Relaxed structures: P63/mmc Tb(0001) on Im-3m Mo(110)

5 cells of Tb(0001) on 8 of Mo(110), with [1-100] along [001]; the film is strained by +0.0% and −2.0% in the plane and +0.9% along its normal. The learned potential PET-MAD placed the film on the substrate, for up to three pairs of terminations. DFT then relaxed up to 6 Å on each side of the interface, with the rest of the substrate held and the rest of the film rigid, and the same atoms of each slab alone.

The interface (Mo48Tb25), relaxed in r2SCAN+rVV10:
73
Lattice="-3.6359 -5.142 0 5.4539 -7.713 0 0 0 38.4" pbc="T T F"
Mo 2.726 -11.567 6.686
Mo -0.91 -8.996 6.686
Mo 1.817 -8.996 6.686
Mo 4.544 -8.996 6.686
Mo -1.819 -6.425 6.686
Mo 0.908 -6.425 6.686
Mo 3.635 -6.425 6.686
Mo -0.001 -3.854 6.686
Mo 0.909 -10.284 8.806
Mo 0 -7.713 8.806
Mo 2.727 -7.713 8.806
Mo -0.909 -5.142 8.806
Mo 1.818 -5.142 8.806
Mo -1.818 -2.571 8.806
Mo 0.909 -2.571 8.806
Mo 0 0 8.806
Mo 1.818 -8.998 11.032
Mo -1.818 -6.428 11.032
Mo 0.909 -6.428 11.032
Mo 3.636 -6.428 11.032
Mo -2.727 -3.856 11.032
Mo 0 -3.857 11.032
Mo 2.727 -3.857 11.032
Mo -0.909 -1.285 11.032
Mo 0.9 -10.292 13.246
Mo -3.631 -5.134 13.249
Mo 1.822 -5.136 13.247
Mo 0.903 -2.582 13.249
Mo 0.003 -7.708 13.256
Mo 2.722 -7.72 13.257
Mo -0.917 -5.148 13.254
Mo -1.812 -2.566 13.254
Mo 2.714 -11.569 15.47
Mo 1.825 -8.998 15.47
Mo -1.823 -6.417 15.47
Mo 0.893 -6.436 15.47
Mo 3.637 -6.421 15.455
Mo 0.005 -3.857 15.467
Mo 2.725 -3.865 15.462
Mo -0.907 -1.302 15.469
Mo 2.711 -7.776 17.583
Mo 0.016 -7.654 17.616
Mo -0.998 -5.177 17.627
Mo 1.805 -12.775 17.668
Mo 0.86 -10.29 17.701
Mo 1.854 -5.136 17.692
Mo 0.919 -2.657 17.668
Mo -1.739 -2.541 17.651
Tb 2.582 -10.643 20.234
Tb -0.413 -8.607 20.223
Tb 3.026 -6.895 20.192
Tb 0.072 -4.809 20.208
Tb 0.417 -1.289 20.215
Tb 0.544 -10.378 23.14
Tb 3.822 -8.823 23.12
Tb 0.924 -6.762 23.115
Tb -1.994 -4.728 23.14
Tb 1.261 -3.168 23.142
Tb 2.634 -10.518 25.91
Tb -0.274 -8.461 25.91
Tb 2.998 -6.919 25.91
Tb 0.089 -4.862 25.91
Tb 0.453 -1.262 25.91
Tb 0.561 -10.369 28.794
Tb 3.833 -8.826 28.794
Tb 0.924 -6.77 28.794
Tb -1.984 -4.713 28.794
Tb 1.288 -3.17 28.794
Tb 2.636 -10.528 31.55
Tb -0.272 -8.472 31.55
Tb 3 -6.929 31.55
Tb 0.091 -4.872 31.55
Tb 0.455 -1.273 31.55

The strained slab of P63/mmc Tb(0001) alone (Tb25), relaxed in r2SCAN+rVV10:
25
Lattice="-3.6359 -5.142 0 5.4539 -7.713 0 0 0 25.6" pbc="T T F"
Tb 2.595 -10.553 7.161
Tb -0.314 -8.496 7.161
Tb 2.958 -6.953 7.161
Tb 0.049 -4.896 7.161
Tb 0.413 -1.297 7.161
Tb 0.519 -10.395 9.917
Tb 3.791 -8.852 9.917
Tb 0.882 -6.795 9.917
Tb -2.026 -4.738 9.917
Tb 1.246 -3.196 9.917
Tb 2.592 -10.544 12.799
Tb -0.317 -8.488 12.799
Tb 2.956 -6.945 12.799
Tb 0.047 -4.888 12.799
Tb 0.411 -1.289 12.799
Tb 0.519 -10.396 15.683
Tb 3.791 -8.853 15.683
Tb 0.882 -6.796 15.683
Tb -2.026 -4.739 15.683
Tb 1.246 -3.197 15.683
Tb 2.594 -10.555 18.439
Tb -0.314 -8.498 18.439
Tb 2.958 -6.955 18.439
Tb 0.049 -4.899 18.439
Tb 0.413 -1.299 18.439
